Relaxed structures from a DFT study of Ni on Al's site in GaAl7N8 (Cm)

They can include metastable forms and reference structures, such as a clean host or a free molecule. Learned potentials proposed many of the starting structures, and made any amorphous part.

A periodic cell (Al27Ga4N32Ni, atomic moments summing to 2.6 μB), relaxed in r2SCAN:
64
Lattice="-5.0094 -6.2314 -5.3961 5.0094 -6.2314 5.3961 -5.0098 -6.2314 5.3975" pbc="T T T"
Al -5.009 -7.792 -2.693
N -4.382 -9.347 -1.838
Al -2.486 -9.347 -1.8
N -4.418 -6.233 -1.798
Al -2.516 -6.239 -1.8
Al -2.491 -3.106 -1.795
Al -4.994 -12.461 0.005
N -6.954 -9.306 -0.022
Ga -5.008 -9.348 0.001
N -1.903 -9.344 0.002
Al -5.001 -6.232 0.006
N -1.957 -6.233 0.002
Ga -0.004 -6.228 -0.002
N -1.901 -3.113 0.008
Ga -0.006 -0.008 -0.006
Ni -7.516 -10.908 0.907
N -4.391 -10.934 0.923
Al -2.496 -10.9 0.908
N 0.561 -10.874 0.921
N -4.394 -7.758 0.925
Al -2.501 -7.793 0.907
N 0.612 -7.816 0.924
Al -2.502 -4.67 0.903
N 0.613 -4.642 0.923
N 0.611 -1.589 0.923
N -6.908 -14.017 2.704
Al -5.007 -14.016 2.702
N -1.897 -14.022 2.701
Al -4.996 -10.906 2.703
N -1.897 -10.901 2.706
Al 0.004 -10.902 2.714
Al -5.006 -7.787 2.703
N -1.897 -7.795 2.7
Al 0.001 -7.79 2.704
N -1.899 -4.669 2.699
Al 0.002 -4.671 2.702
N -6.891 -10.908 2.75
N -4.42 -15.578 3.595
Al -2.519 -15.58 3.582
N -4.38 -12.465 3.561
Al -2.485 -12.463 3.6
N -4.414 -9.344 3.598
Al -2.51 -9.346 3.596
N 0.626 -9.344 3.562
N -4.386 -6.229 3.558
Al -2.492 -6.23 3.587
N 0.594 -6.23 3.595
Al 2.497 -6.229 3.592
Al -5.004 -15.567 5.395
N -1.899 -12.459 5.403
N -1.956 -9.35 5.398
Al -5.004 -9.348 5.399
Ga -0.005 -9.345 5.399
N -1.886 -6.274 5.376
N 3.049 -6.232 5.394
Al -2.509 -14.007 6.313
Al -2.504 -10.908 6.305
N 0.614 -10.935 6.32
Al -2.508 -7.792 6.31
N 0.616 -7.759 6.321
Al 2.508 -7.791 6.303
N -1.897 -14.014 8.102
N -1.899 -10.908 8.1
Al 0 -10.906 8.098

A periodic cell (Al27Ga4N32Ni, charge +2, atomic moments summing to 0.9 μB), relaxed in r2SCAN:
64
Lattice="-5.0094 -6.2314 -5.3961 5.0094 -6.2314 5.3961 -5.0098 -6.2314 5.3975" pbc="T T T"
Al -5.023 -7.794 -2.686
Al -2.486 -9.355 -1.797
N -4.394 -9.348 -1.829
Al -2.541 -6.27 -1.783
N -4.427 -6.241 -1.791
N -1.945 -12.453 0.007
N -6.929 -12.427 -0.007
Al -4.962 -12.443 0
N -6.988 -9.387 -0.008
Ga -4.977 -9.36 0
N -1.885 -9.353 0.012
Al -5.011 -6.235 0.009
N -1.963 -6.231 -0.003
Ga -0.011 -6.219 -0.002
N -1.91 -3.112 0.003
Al -0.004 -3.124 0
Ni -7.506 -10.908 0.922
N -4.385 -10.929 0.927
Al -2.492 -10.898 0.916
N 0.665 -10.877 0.933
N -4.408 -7.771 0.92
Al -2.5 -7.792 0.909
N 0.603 -7.813 0.926
Al -2.515 -4.669 0.893
N 0.609 -4.641 0.922
N 0.599 -1.589 0.928
N -6.915 -14.017 2.709
Al -5.016 -14.01 2.699
N -1.912 -14.031 2.712
N -6.943 -10.907 2.706
Al -4.979 -10.902 2.697
N -1.881 -10.899 2.702
Al -5.014 -7.791 2.702
N -1.909 -7.783 2.71
Al -0.009 -7.785 2.708
N -1.902 -4.669 2.684
Al -0.002 -4.67 2.695
Al 0.015 -10.902 2.761
Al -2.541 -15.599 3.542
Al -2.515 -6.21 3.548
N -4.427 -15.577 3.585
N -4.399 -12.455 3.556
Al -2.494 -12.465 3.596
N -4.429 -9.35 3.594
Al -2.515 -9.34 3.593
N 0.617 -9.335 3.568
Al 2.495 -9.305 3.62
N -4.396 -6.226 3.553
N 0.585 -6.226 3.6
Al 2.496 -6.22 3.592
Al -4.999 -15.534 5.369
N -1.91 -12.477 5.399
N -1.961 -9.33 5.395
Ga -0.009 -9.343 5.404
Ga -5.015 -6.273 5.367
Al -2.533 -13.994 6.343
Al -2.516 -10.906 6.307
N 0.601 -10.936 6.315
Al -2.534 -7.803 6.341
Al 2.505 -7.791 6.306
N 0.601 -7.746 6.315
N -1.903 -14.013 8.106
N -1.911 -10.907 8.096
Al -0.017 -10.903 8.088

A periodic cell (Al27Ga4N32Ni, charge -1, atomic moments summing to 1.8 μB), relaxed in r2SCAN:
64
Lattice="-5.0094 -6.2314 -5.3961 5.0094 -6.2314 5.3961 -5.0098 -6.2314 5.3975" pbc="T T T"
Al -5.001 -7.804 -2.683
N -4.379 -9.372 -1.842
Al -2.487 -9.348 -1.806
Al -2.515 -6.242 -1.794
Al -2.496 -3.112 -1.799
N -4.376 -6.362 -1.717
N -6.957 -9.336 -0.007
Ga -5.009 -9.345 -0.006
N -1.906 -9.34 -0.005
Al -4.999 -6.249 0.013
N -1.946 -6.229 0.013
N -1.896 -3.113 0.012
Al 0.008 -3.109 0.008
N 0.641 -10.856 0.81
Al -7.519 -10.901 0.899
N -4.409 -10.936 0.912
Al -2.505 -10.896 0.91
N -4.393 -7.776 0.945
Al -2.505 -7.793 0.909
N 0.613 -7.814 0.917
Al -2.505 -4.668 0.904
N 0.617 -4.638 0.921
N 0.615 -1.583 0.925
N -6.9 -14.023 2.696
Al -5.004 -14.01 2.697
N -1.895 -14.023 2.701
N -6.909 -10.911 2.703
Al -4.998 -10.906 2.702
N -2.002 -10.893 2.694
Ni 0.023 -10.948 2.707
Al -5.008 -7.79 2.71
N -1.898 -7.789 2.702
Al 0.003 -7.798 2.699
N -1.901 -4.666 2.702
Al 0 -4.676 2.697
N -4.382 -6.234 3.545
N -4.418 -15.566 3.578
Al -2.516 -15.571 3.591
N -4.39 -12.465 3.566
Al -2.482 -12.448 3.589
Al -2.513 -9.353 3.586
N -4.43 -9.341 3.609
N 0.653 -9.266 3.594
Al -2.489 -6.231 3.595
N 0.592 -6.221 3.588
Al 2.496 -6.233 3.59
Ga -5.01 -18.681 5.394
Al -5.005 -15.573 5.391
Ga -5.009 -12.46 5.396
N -1.902 -12.464 5.403
N -1.958 -9.344 5.395
Ga 0.001 -9.343 5.378
N -1.897 -6.233 5.394
Al 0.009 -6.232 5.391
N 3.051 -6.228 5.39
Al -2.503 -14.016 6.302
Al -2.498 -10.907 6.296
N 0.612 -10.936 6.316
Al -2.499 -7.783 6.301
Al 2.506 -7.785 6.303
N 0.616 -7.747 6.323
N -1.892 -14.012 8.095
N -1.893 -10.91 8.093
Al 0.008 -10.903 8.096

A periodic cell (Al27Ga4N32Ni, charge +1, atomic moments summing to 1.8 μB), relaxed in r2SCAN:
64
Lattice="-5.0094 -6.2314 -5.3961 5.0094 -6.2314 5.3961 -5.0098 -6.2314 5.3975" pbc="T T T"
Al -5.027 -7.81 -2.71
Al -7.524 -9.359 -1.803
N -4.386 -9.344 -1.834
Al -2.49 -9.342 -1.807
N -4.439 -6.24 -1.774
Al -2.493 -6.217 -1.802
Al -2.454 -3.115 -1.798
N -6.919 -12.454 0.01
N -6.972 -9.35 0.003
Ga -5.012 -9.345 0
N -1.904 -9.341 -0.004
N -1.958 -6.23 -0.005
N -1.894 -3.116 0.002
Al -7.493 -10.9 0.92
N -4.389 -10.936 0.92
Al -2.498 -10.906 0.86
N 0.588 -10.858 0.909
N -4.395 -7.758 0.921
Al -2.504 -7.79 0.9
N 0.617 -7.811 0.914
Al -2.497 -4.669 0.907
N 0.615 -4.641 0.923
N 0.615 -1.585 0.922
N -6.913 -14.005 2.704
Al -5.005 -14.017 2.701
N -1.904 -14.039 2.697
N -6.897 -10.906 2.704
Al -4.998 -10.909 2.697
N -1.901 -10.936 2.678
Ni 0.003 -10.906 2.703
Al -4.998 -7.788 2.701
N -1.894 -7.793 2.698
Al -0.002 -7.777 2.677
N -1.897 -4.673 2.7
Al -0.001 -4.671 2.699
N -4.42 -15.577 3.596
N -4.375 -12.459 3.556
Al -2.482 -12.503 3.61
N -4.4 -9.354 3.592
Al -2.498 -9.327 3.601
N 0.646 -9.338 3.565
N -4.381 -6.23 3.564
Al -2.484 -6.226 3.598
N 0.594 -6.236 3.595
Al 2.499 -6.235 3.584
Al -5.019 -15.542 5.384
Ga -5.01 -12.452 5.393
N -1.904 -12.463 5.405
Al -0.009 -12.456 5.435
Al -4.995 -9.351 5.401
Ga -0.006 -9.357 5.414
N -1.952 -9.347 5.395
Ga 4.99 -6.252 5.387
Al 0.006 -6.232 5.395
N 3.051 -6.241 5.386
Al -2.5 -14.019 6.305
Al -2.505 -10.908 6.306
N 0.617 -10.933 6.327
Al -2.501 -7.781 6.303
N 0.609 -7.758 6.314
Al 2.503 -7.798 6.296
N -1.891 -14.021 8.098
N -1.9 -10.907 8.099
Al -0.001 -10.906 8.104

A periodic cell (Al27Ga4N32Ni, charge +1, atomic moments summing to 3.4 μB), relaxed in r2SCAN:
64
Lattice="-5.0094 -6.2314 -5.3961 5.0094 -6.2314 5.3961 -5.0098 -6.2314 5.3975" pbc="T T T"
Al -5.014 -7.812 -2.711
N -4.385 -9.348 -1.834
Al -2.488 -9.348 -1.804
N -4.423 -6.26 -1.786
Al -2.496 -6.228 -1.808
Al -2.456 -3.121 -1.799
N -6.971 -9.349 0
Ga -5.012 -9.349 -0.002
N -1.906 -9.345 0.002
N -1.963 -6.231 -0.005
Ga -0.009 -6.226 -0.006
N -1.897 -3.116 0.004
Al -7.478 -10.917 0.911
N -4.393 -10.936 0.921
Al -2.504 -10.904 0.881
N 0.629 -10.862 0.905
N -4.402 -7.76 0.924
Al -2.51 -7.793 0.904
N 0.614 -7.82 0.922
Al -2.5 -4.668 0.907
N 0.611 -4.647 0.921
N 0.619 -1.588 0.918
N -6.909 -14.014 2.703
Al -5.007 -14.02 2.696
N -1.898 -14.025 2.698
N -6.897 -10.911 2.703
Al -4.997 -10.905 2.701
N -1.927 -10.901 2.701
Ni -0.002 -10.905 2.702
Al -5.003 -7.787 2.705
N -1.903 -7.792 2.699
Al -0.012 -7.77 2.691
N -1.895 -4.668 2.699
Al 0.003 -4.672 2.702
N -4.417 -15.575 3.593
Al -2.513 -15.584 3.591
N -4.382 -12.465 3.559
Al -2.492 -12.487 3.609
N -4.414 -9.346 3.597
Al -2.515 -9.327 3.609
N 0.643 -9.322 3.557
N -4.381 -6.223 3.562
Al -2.483 -6.224 3.596
N 0.596 -6.231 3.595
Al 2.499 -6.23 3.587
Al -5.021 -15.557 5.382
N -1.904 -12.463 5.402
Al -0.003 -12.457 5.42
Al -5.002 -9.352 5.397
Ga -0.01 -9.35 5.411
N -1.952 -9.347 5.399
Ga -5.02 -6.255 5.384
N -1.897 -6.235 5.397
Al 0.009 -6.232 5.394
N 3.059 -6.231 5.393
Al -2.499 -14.023 6.307
Al -2.505 -10.907 6.305
N 0.615 -10.932 6.318
Al -2.496 -7.783 6.303
N 0.617 -7.759 6.311
Al 2.508 -7.794 6.296
N -1.896 -14.017 8.098
N -1.897 -10.907 8.097
Al 0.001 -10.902 8.098

A periodic cell (Al27Ga4N32Ni, charge +3), relaxed in r2SCAN:
64
Lattice="-5.0094 -6.2314 -5.3961 5.0094 -6.2314 5.3961 -5.0098 -6.2314 5.3975" pbc="T T T"
Al -5.043 -7.841 -2.746
Al -7.53 -9.373 -1.805
Al -2.489 -9.355 -1.81
N -4.389 -9.339 -1.832
N -4.431 -6.196 -1.839
Al -2.443 -6.229 -1.82
Al -2.418 -3.14 -1.81
N -6.925 -12.467 0.008
N -6.987 -9.365 0.005
Ga -5.019 -9.354 -0.001
N -1.907 -9.348 -0.001
Al -0.029 -9.294 -0.014
N -1.969 -6.239 -0.016
N -1.91 -3.129 -0.01
Ga -0.041 -0.067 -0.021
Al -2.505 -10.908 0.834
Al -7.444 -10.922 0.927
N -4.387 -10.947 0.915
N -4.41 -7.76 0.905
Al -2.517 -7.796 0.894
N 0.61 -7.815 0.911
Al -2.5 -4.678 0.909
N 0.601 -4.652 0.918
N 0.611 -1.602 0.909
N 0.591 -10.884 1
Al -0.037 -7.756 2.649
N -6.913 -14.021 2.699
Al -5.005 -14.037 2.695
N -1.909 -14.045 2.691
N -6.877 -10.918 2.701
Al -4.984 -10.917 2.691
N -1.857 -10.915 2.691
Ni -0.009 -10.907 2.708
Al -5.005 -7.792 2.697
N -1.911 -7.793 2.691
N -1.9 -4.679 2.698
Al -0.011 -4.68 2.695
N -4.369 -12.47 3.543
N 0.605 -9.405 3.523
N -4.424 -15.596 3.61
Al -2.487 -12.531 3.623
N -4.404 -9.361 3.581
Al -2.515 -9.301 3.615
N 0.588 -6.256 3.595
N -4.39 -6.231 3.575
Al -2.492 -6.224 3.597
Al 2.492 -6.244 3.581
Ga -5.012 -12.455 5.381
N -1.905 -12.472 5.4
Al -0.025 -12.448 5.444
Al -5.003 -9.37 5.387
N -1.962 -9.361 5.396
Ga -0.04 -9.38 5.443
Al -0.001 -6.249 5.391
N 3.048 -6.248 5.391
Al -2.507 -14.027 6.304
Al -2.518 -10.922 6.309
N 0.613 -10.939 6.325
Al -2.504 -7.793 6.301
N 0.604 -7.782 6.298
Al 2.497 -7.814 6.288
N -1.907 -14.035 8.098
N -1.91 -10.92 8.098
Al -0.014 -10.915 8.108

A periodic cell (Al27Ga4N32Ni, charge -3), relaxed in r2SCAN:
64
Lattice="-5.0094 -6.2314 -5.3961 5.0094 -6.2314 5.3961 -5.0098 -6.2314 5.3975" pbc="T T T"
Al -5.005 -7.76 -2.672
N -4.393 -9.37 -1.854
Al -2.502 -9.338 -1.801
Al -2.546 -6.209 -1.798
Al -2.37 -3.119 -1.785
N -4.366 -6.354 -1.726
N -6.908 -12.468 0.017
N -6.96 -9.339 0.012
Ga -5.016 -9.338 -0.011
N -1.926 -9.342 -0.002
N -1.948 -6.22 0.019
Ga -0.009 -6.244 0.01
N -1.838 -3.125 0.05
Ga -0.003 -12.425 0.05
Al -0.005 -9.375 0.065
N 0.655 -10.874 0.837
Al -7.539 -10.906 0.946
N -4.427 -10.947 0.87
Al -2.524 -10.921 0.889
N -4.4 -7.762 0.932
Al -2.518 -7.783 0.911
N 0.619 -7.814 0.924
Al -2.502 -4.665 0.921
N 0.617 -4.655 0.936
N 0.609 -1.578 0.941
N -1.906 -14.051 2.714
N -6.906 -14.015 2.715
Al -5.019 -14.033 2.702
N -2.211 -10.976 2.662
N -6.827 -10.92 2.711
Al -4.902 -10.92 2.703
Al -0.022 -7.893 2.704
Al -4.963 -7.785 2.714
N -1.936 -7.741 2.703
N -1.906 -4.663 2.724
Al -0.007 -4.688 2.709
Ni -0.326 -10.503 2.958
N -4.436 -15.578 3.609
Al -2.535 -15.581 3.619
N -4.405 -12.511 3.59
Al -2.492 -12.484 3.605
Al -2.404 -9.39 3.581
N -4.399 -9.331 3.62
Al 2.482 -6.263 3.587
N -4.389 -6.231 3.574
Al -2.506 -6.219 3.622
N 0.577 -6.239 3.577
N 0.868 -9.151 3.661
Ga -0.036 -9.442 5.279
N -1.916 -12.473 5.424
Al 0.005 -12.437 5.361
Al -4.956 -9.339 5.417
Al 0.002 -6.267 5.386
N 3.038 -6.255 5.382
N -2.013 -9.329 5.459
Al -2.501 -14.024 6.326
Al -2.505 -10.912 6.312
Al -2.513 -7.769 6.33
N 0.597 -7.784 6.33
Al 2.487 -7.81 6.309
N 0.623 -10.946 6.359
N -1.833 -14.001 8.088
N -1.905 -10.916 8.114
Al -0.001 -10.911 8.121

A periodic cell (Al27Ga4N32Ni, charge -2, atomic moments summing to 1 μB), relaxed in r2SCAN:
64
Lattice="-5.0094 -6.2314 -5.3961 5.0094 -6.2314 5.3961 -5.0098 -6.2314 5.3975" pbc="T T T"
Al -5.007 -7.732 -2.7
N -4.385 -9.345 -1.86
Al -2.495 -9.33 -1.808
Al -2.513 -6.223 -1.789
N -4.343 -6.371 -1.674
N -6.94 -9.322 -0.009
Ga -4.996 -9.321 -0.018
N -1.905 -9.333 -0.006
Al -4.992 -6.227 0.015
N -1.935 -6.221 0.023
Ga 0.006 -6.225 0.006
N -1.887 -3.112 0.019
Ga -0.004 -12.428 0.057
N 0.689 -10.828 0.752
Al -7.501 -10.891 0.902
N -4.412 -10.923 0.893
Al -2.502 -10.897 0.915
Al -2.5 -7.786 0.916
N 0.622 -7.805 0.922
Al -2.503 -4.662 0.911
N 0.624 -4.634 0.924
N 0.633 -1.595 0.916
N -4.387 -7.762 0.957
Ni -0.088 -11.151 2.568
N -6.892 -14.011 2.697
Al -5.002 -14.004 2.696
N -1.907 -14.027 2.701
N -6.881 -10.905 2.703
Al -4.968 -10.901 2.699
N -2.093 -10.89 2.699
Al -5.005 -7.783 2.72
N -1.894 -7.783 2.709
Al 0.015 -7.814 2.713
N -1.902 -4.663 2.709
Al 0.001 -4.659 2.698
N -4.417 -15.555 3.576
Al -2.516 -15.566 3.597
N -4.395 -12.47 3.576
Al -2.476 -12.443 3.586
Al -2.505 -9.351 3.592
N -4.428 -9.331 3.615
Al 2.502 -9.347 3.596
N 0.68 -9.242 3.615
N -4.386 -6.233 3.56
Al -2.495 -6.229 3.604
N 0.591 -6.206 3.579
Al 2.493 -6.232 3.584
Al -4.998 -15.562 5.394
N -1.899 -12.456 5.409
Ga 0.013 -9.35 5.352
Al -4.998 -9.337 5.406
N -1.95 -9.338 5.402
N -1.883 -6.232 5.395
Al 0.018 -6.228 5.386
N 3.039 -6.228 5.379
Al -2.496 -14.012 6.303
Al -2.492 -10.898 6.298
N 0.617 -10.926 6.338
Al -2.491 -7.777 6.303
Al 2.502 -7.781 6.301
N 0.615 -7.741 6.328
N -1.885 -14.007 8.091
N -1.894 -10.9 8.099
Al 0.009 -10.901 8.113

A periodic cell (Al27Ga4N32Ni, atomic moments summing to 2.6 μB), relaxed in r2SCAN:
64
Lattice="-5.0094 -6.2314 -5.3961 5.0094 -6.2314 5.3961 -5.0098 -6.2314 5.3975" pbc="T T T"
Al -5.01 -7.799 -2.702
N -4.381 -9.351 -1.839
Al -2.485 -9.346 -1.803
N -4.4 -6.274 -1.777
Al -2.502 -6.23 -1.806
Al -2.474 -3.118 -1.802
N -6.964 -9.345 -0.002
Ga -5.012 -9.346 -0.004
N -1.902 -9.345 0.001
Al -5.006 -6.231 0.01
N -1.954 -6.23 0
Ga -0.003 -6.229 -0.002
N -1.899 -3.116 0.005
Ga -0.006 -0.007 -0.004
Al -7.498 -10.909 0.908
N -4.397 -10.935 0.917
Al -2.503 -10.902 0.895
N 0.629 -10.874 0.878
N -4.396 -7.762 0.924
Al -2.505 -7.791 0.903
N 0.613 -7.817 0.92
Al -2.501 -4.67 0.905
N 0.615 -4.642 0.921
N 0.615 -1.589 0.92
N -6.903 -14.018 2.699
Al -5.004 -14.017 2.701
N -1.898 -14.027 2.7
N -6.899 -10.909 2.702
Al -4.997 -10.908 2.701
N -1.955 -10.9 2.7
Ni -0.002 -10.902 2.704
Al -5.005 -7.787 2.702
N -1.899 -7.791 2.699
Al -0.003 -7.783 2.693
N -1.897 -4.669 2.7
Al 0.002 -4.671 2.699
N -4.417 -15.577 3.593
Al -2.512 -15.58 3.592
N -4.384 -12.466 3.561
Al -2.487 -12.471 3.6
N -4.421 -9.344 3.598
Al -2.516 -9.338 3.597
N 0.642 -9.307 3.582
N -4.382 -6.232 3.556
Al -2.487 -6.229 3.596
N 0.594 -6.229 3.594
Al 2.498 -6.233 3.589
Al -5.008 -15.568 5.395
N -1.901 -12.464 5.401
Al -5.002 -9.348 5.4
N -1.958 -9.347 5.397
Ga -0.008 -9.348 5.403
N -1.898 -6.233 5.398
Al 0.009 -6.232 5.396
N 3.053 -6.233 5.392
Al -2.502 -14.019 6.302
Al -2.503 -10.909 6.301
N 0.613 -10.935 6.32
Al -2.5 -7.784 6.302
N 0.615 -7.756 6.319
Al 2.507 -7.793 6.3
N -1.895 -14.016 8.096
N -1.897 -10.909 8.097
Al 0.003 -10.907 8.099

A periodic cell (Al27Ga4N32Ni, charge +2, atomic moments summing to 0.9 μB), relaxed in r2SCAN:
64
Lattice="-5.0094 -6.2314 -5.3961 5.0094 -6.2314 5.3961 -5.0098 -6.2314 5.3975" pbc="T T T"
Al -5.031 -7.826 -2.717
Al -7.524 -9.36 -1.804
N -4.385 -9.344 -1.829
Al -2.488 -9.345 -1.807
N -4.442 -6.223 -1.781
Al -2.469 -6.222 -1.808
Al -2.432 -3.132 -1.812
N -6.919 -12.454 0.009
N -6.973 -9.35 0.004
Ga -5.011 -9.345 0.004
N -1.903 -9.335 -0.001
N -1.962 -6.228 -0.009
N -1.909 -3.117 -0.007
Ga -0.026 -0.035 -0.005
Al -7.464 -10.901 0.919
N -4.376 -10.937 0.924
Al -2.488 -10.896 0.853
N 0.597 -10.836 0.946
N -4.403 -7.758 0.925
Al -2.512 -7.786 0.899
N 0.613 -7.801 0.906
Al -2.5 -4.67 0.91
N 0.605 -4.64 0.922
N 0.614 -1.586 0.922
N -6.91 -14.009 2.703
Al -4.999 -14.021 2.694
N -1.903 -14.038 2.696
N -6.885 -10.914 2.7
Al -4.988 -10.909 2.697
N -1.858 -10.916 2.703
Ni 0.017 -10.923 2.698
Al -5.002 -7.788 2.707
N -1.903 -7.786 2.695
Al -0.023 -7.76 2.652
N -1.897 -4.671 2.7
Al -0.003 -4.673 2.7
N -4.359 -12.459 3.545
N 0.611 -9.376 3.522
N -4.419 -15.576 3.599
Al -2.47 -12.512 3.624
N -4.4 -9.354 3.592
Al -2.505 -9.305 3.614
N -4.386 -6.222 3.576
Al -2.487 -6.219 3.599
N 0.593 -6.248 3.596
Al 2.498 -6.234 3.586
Al -5.025 -15.522 5.377
N -1.904 -12.464 5.413
Al -0.017 -12.456 5.449
Ga -5.008 -12.444 5.381
Al -5 -9.353 5.396
Ga -0.027 -9.372 5.425
N -1.958 -9.348 5.401
Al 0.007 -6.234 5.394
N 3.054 -6.236 5.393
Al -2.504 -14.018 6.306
Al -2.513 -10.91 6.311
N 0.614 -10.934 6.328
Al -2.5 -7.78 6.306
N 0.61 -7.77 6.298
Al 2.504 -7.799 6.295
N -1.902 -14.026 8.102
N -1.904 -10.909 8.1
Al -0.007 -10.901 8.109

A periodic cell (Al27Ga4N32Ni, charge +2, atomic moments summing to 2.5 μB), relaxed in r2SCAN:
64
Lattice="-5.0094 -6.2314 -5.3961 5.0094 -6.2314 5.3961 -5.0098 -6.2314 5.3975" pbc="T T T"
Al -5.028 -7.805 -2.718
N -4.396 -9.34 -1.83
Al -2.491 -9.339 -1.807
N -4.448 -6.23 -1.773
Al -2.49 -6.214 -1.81
Al -2.44 -3.115 -1.8
N -6.92 -12.455 0.009
N -6.981 -9.352 0.005
Ga -5.012 -9.348 0.002
N -1.91 -9.341 -0.002
N -1.968 -6.227 -0.008
N -1.889 -3.116 0
Ga -0.017 -0.03 -0.012
Al -7.487 -10.909 0.923
N -4.39 -10.935 0.92
Al -2.499 -10.906 0.859
N 0.577 -10.849 0.916
N -4.4 -7.759 0.921
Al -2.504 -7.792 0.904
N 0.612 -7.808 0.916
Al -2.494 -4.663 0.904
N 0.608 -4.646 0.923
N 0.616 -1.585 0.919
N -6.918 -14.006 2.706
Al -5.007 -14.016 2.694
N -1.904 -14.038 2.696
N -6.894 -10.905 2.702
Al -4.995 -10.908 2.698
N -1.89 -10.939 2.679
Ni 0.003 -10.907 2.701
Al -4.991 -7.792 2.706
N -1.892 -7.793 2.698
Al 0 -7.778 2.683
N -1.9 -4.673 2.701
Al 0.002 -4.673 2.7
N -4.423 -15.573 3.596
Al -2.515 -15.588 3.59
N -4.379 -12.461 3.557
Al -2.486 -12.509 3.612
N -4.39 -9.356 3.591
Al -2.49 -9.326 3.607
N 0.656 -9.35 3.561
N -4.385 -6.223 3.568
Al -2.48 -6.229 3.598
N 0.593 -6.236 3.599
Al 2.504 -6.235 3.582
Al -5.026 -15.536 5.377
Ga -5.011 -12.453 5.389
N -1.909 -12.466 5.404
Al -0.013 -12.456 5.439
Al -4.99 -9.35 5.396
Ga -0.006 -9.356 5.413
N -1.95 -9.349 5.4
Al 0.006 -6.235 5.397
N 3.053 -6.238 5.388
Al -2.499 -14.021 6.31
Al -2.504 -10.909 6.302
N 0.615 -10.932 6.328
Al -2.499 -7.782 6.303
N 0.612 -7.761 6.309
Al 2.507 -7.801 6.295
N -1.885 -14.017 8.097
N -1.908 -10.903 8.099
Al -0.002 -10.9 8.105

A periodic cell (Al27Ga4N32Ni, charge -2, atomic moments summing to 1 μB), relaxed in r2SCAN:
64
Lattice="-5.0094 -6.2314 -5.3961 5.0094 -6.2314 5.3961 -5.0098 -6.2314 5.3975" pbc="T T T"
Al -5.029 -7.801 -2.678
Ni -2.631 -6.207 -2.094
N -4.411 -9.372 -1.827
Al -2.509 -9.36 -1.79
N -4.642 -6.258 -1.782
Al -2.506 -3.132 -1.789
Ga -0.022 -12.479 0.016
N -6.999 -9.366 0.001
Ga -5.052 -9.367 0.01
N -1.924 -9.369 0.018
Al -0.018 -9.358 0.01
Al -5.02 -6.251 0.008
Ga -0.073 -6.248 -0.006
N -1.924 -3.125 0.018
Al -0.016 -3.137 0.01
N -1.951 -6.247 0.122
N -4.404 -10.956 0.918
Al -2.52 -10.914 0.915
N 0.573 -10.882 0.925
N -4.425 -7.784 0.943
Al -2.521 -7.789 0.897
N 0.598 -7.844 0.933
Al -2.521 -4.707 0.896
N 0.598 -4.653 0.933
N 0.575 -1.613 0.923
Al -7.541 -10.956 0.957
N -6.868 -14.195 2.649
N -6.845 -10.742 2.638
N -1.94 -14.061 2.704
Al -5.037 -14.043 2.712
Al -5.023 -10.914 2.712
N -1.94 -10.903 2.703
Al -0.017 -10.938 2.719
Al -5.034 -7.808 2.716
N -1.919 -7.822 2.719
Al -0.025 -7.814 2.704
N -1.923 -4.676 2.718
Al -0.027 -4.686 2.703
N -4.429 -15.607 3.614
Al -2.537 -15.6 3.606
N -4.388 -12.481 3.563
Al -2.477 -12.482 3.613
N -4.422 -9.351 3.616
Al -2.532 -9.361 3.607
N 0.6 -9.362 3.57
N -4.401 -6.249 3.57
Al -2.501 -6.249 3.594
N 0.567 -6.249 3.599
Al 2.47 -6.246 3.608
N -1.938 -12.481 5.437
N -1.988 -9.364 5.399
Ga -0.042 -9.363 5.408
N -1.913 -6.25 5.384
Al -0.018 -6.249 5.405
N 3.031 -6.25 5.409
Al -2.525 -14.043 6.323
Al -2.525 -10.92 6.322
N 0.583 -10.947 6.337
N 0.602 -7.772 6.316
Al 2.486 -7.814 6.315
Al -2.531 -7.775 6.354
N -1.922 -14.007 8.123
N -1.922 -10.948 8.122
Al -0.025 -10.922 8.113

A periodic cell (Al27Ga4N32Ni, charge -2, atomic moments summing to 1 μB), relaxed in r2SCAN:
64
Lattice="-5.0094 -6.2314 -5.3961 5.0094 -6.2314 5.3961 -5.0098 -6.2314 5.3975" pbc="T T T"
Ga -5.005 -6.229 -5.39
Al -5.001 -7.777 -2.683
N -4.386 -9.349 -1.838
Al -2.482 -9.307 -1.803
Ni -2.598 -6.286 -1.789
N -4.633 -6.229 -1.787
Al -2.479 -3.146 -1.806
Al -5.005 -12.461 0.002
N -1.95 -12.46 0
N -6.967 -9.335 -0.014
Ga -5.019 -9.342 0
N -1.893 -9.349 0.008
Al -5.003 -6.23 0.001
Ga -0.025 -6.227 -0.005
N -1.894 -3.109 0.007
N -1.91 -6.221 0.156
Al -7.502 -10.912 0.933
N -4.381 -10.936 0.907
Al -2.498 -10.895 0.9
N 0.613 -10.871 0.92
N -4.403 -7.761 0.937
Al -2.5 -7.776 0.889
N 0.625 -7.827 0.929
Al -2.499 -4.676 0.9
N 0.626 -4.629 0.93
N 0.612 -1.589 0.919
N -6.833 -14.161 2.602
N -6.841 -10.775 2.621
Al -5.01 -14.02 2.694
N -1.914 -14.038 2.686
Al -5.019 -10.905 2.698
N -1.914 -10.884 2.685
Al 0.007 -10.914 2.711
Al -5.013 -7.792 2.71
N -1.897 -7.803 2.716
Al -0.001 -7.795 2.699
N -1.897 -4.653 2.72
Al -0.001 -4.664 2.7
N -4.405 -15.584 3.607
Al -2.513 -15.572 3.594
N -4.362 -12.462 3.558
Al -2.448 -12.461 3.602
N -4.407 -9.339 3.606
Al -2.514 -9.35 3.589
N 0.626 -9.343 3.558
N -4.381 -6.229 3.56
Al -2.482 -6.229 3.586
N 0.587 -6.23 3.593
Al 2.494 -6.228 3.597
Al -4.998 -15.573 5.402
N -1.92 -12.46 5.432
N -1.957 -9.356 5.375
Al -5 -9.349 5.401
Ga -0.009 -9.348 5.394
N -1.897 -6.229 5.385
Al -2.499 -14.02 6.317
Al -2.498 -10.899 6.317
N 0.607 -10.928 6.333
Al -2.494 -7.78 6.317
N 0.632 -7.755 6.3
Al 2.514 -7.794 6.296
N -1.9 -13.998 8.116
N -1.901 -10.921 8.116
Al -0.005 -10.898 8.106
